Relaxed structures from a DFT study of these cases:
- solid Ti(C10H19BN)Cl3; molecular crystal, 4 formula units per primitive cell
- gaseous Ti(C10H19BN)Cl3; 4 formula units per primitive cell

They can include metastable forms, forms that only their symmetry keeps from distorting, and reference structures, such as a clean host or a free molecule. Many lattices were held, and may come from another functional.

The crystal (Ti(C10H19BN)Cl3), relaxed in rev-vdW-DF2 with the lattice free:
{"group": "P2_1/c", "cell": {"a": 6.557, "b": 17.089, "c": 13.838, "beta": 111.76}, "sites": [["B", "4e", 0.0018, 0.1251, 0.2865], ["C", "4e", 0.0015, 0.0867, 0.809], ["C", "4e", 0.0127, 0.7405, 0.3917], ["C", "4e", 0.036, 0.0027, 0.7891], ["C", "4e", 0.0478, 0.0376, 0.3081], ["C", "4e", 0.089, 0.1956, 0.3638], ["C", "4e", 0.1588, 0.5502, 0.3666], ["C", "4e", 0.1753, 0.5017, 0.9092], ["C", "4e", 0.2206, 0.6962, 0.3968], ["C", "4e", 0.3457, 0.6712, 0.5098], ["C", "4e", 0.3685, 0.7485, 0.3606], ["Cl", "4e", 0.3372, 0.0579, 0.1039], ["Cl", "4e", 0.377, 0.0756, 0.7012], ["Cl", "4e", 0.3842, 0.626, 0.1379], ["H", "4e", 0.0038, 0.1245, 0.7452], ["H", "4e", 0.034, 0.7407, 0.1407], ["H", "4e", 0.0602, 0.7083, 0.9437], ["H", "4e", 0.0837, 0.2391, 0.6874], ["H", "4e", 0.0924, 0.2024, 0.0822], ["H", "4e", 0.1079, 0.5595, 0.9168], ["H", "4e", 0.1255, 0.1077, 0.8825], ["H", "4e", 0.1553, 0.1739, 0.4446], ["H", "4e", 0.1619, 0.5925, 0.6859], ["H", "4e", 0.1807, 0.0341, 0.4762], ["H", "4e", 0.2266, 0.2251, 0.3508], ["H", "4e", 0.2406, 0.638, 0.5414], ["H", "4e", 0.2429, 0.538, 0.4488], ["H", "4e", 0.2876, 0.7335, 0.779], ["H", "4e", 0.3469, 0.5111, 0.9159], ["H", "4e", 0.3995, 0.7244, 0.5572], ["H", "4e", 0.4101, 0.6982, 0.909], ["H", "4e", 0.4776, 0.2184, 0.131], ["H", "4e", 0.4923, 0.6362, 0.5184], ["N", "4e", 0.1436, 0.6262, 0.3255], ["Ti", "4e", 0.3439, 0.5448, 0.2574]]}

A free molecule (1 B, 10 C, 3 Cl, 19 H, 1 N and 1 Ti atoms), relaxed in rev-vdW-DF2:
35
pbc="F F F"
H -1.688 2.493 0.991
H -0.022 2.53 1.599
H -1.285 1.692 2.513
H -0.458 1.913 -2.262
H 0.97 2.982 -2.21
H -0.116 2.884 -0.803
H 2.936 0.874 0.23
H 1.821 2.143 0.788
H 2.875 2.443 -0.615
H 2.494 -0.406 -1.925
H 2.595 1.187 -2.704
H 1.191 0.153 -3.027
H -3.55 -0.774 1.483
H -2.414 -0.516 2.819
H -2.618 -2.143 2.131
H -2.652 -2.766 -1.125
H -2.01 -3.532 0.345
H -1.058 -3.561 -1.16
H 0.501 -1.48 -1.718
Cl 2.744 -2.009 0.265
Cl 1.34 -0.083 2.921
Cl 0.152 -3.331 2.211
B -0.698 0.538 0.73
C -0.91 1.892 1.497
C 0.342 2.303 -1.613
C 2.268 1.682 -0.101
C 1.904 0.463 -2.248
C -2.564 -1.073 1.882
C -1.733 -2.949 -0.544
C 1.206 1.152 -1.071
C -1.484 -0.763 0.888
C -1.11 -1.638 -0.178
C -0.025 -1.069 -0.864
N 0.266 0.211 -0.355
Ti 0.791 -1.442 1.23
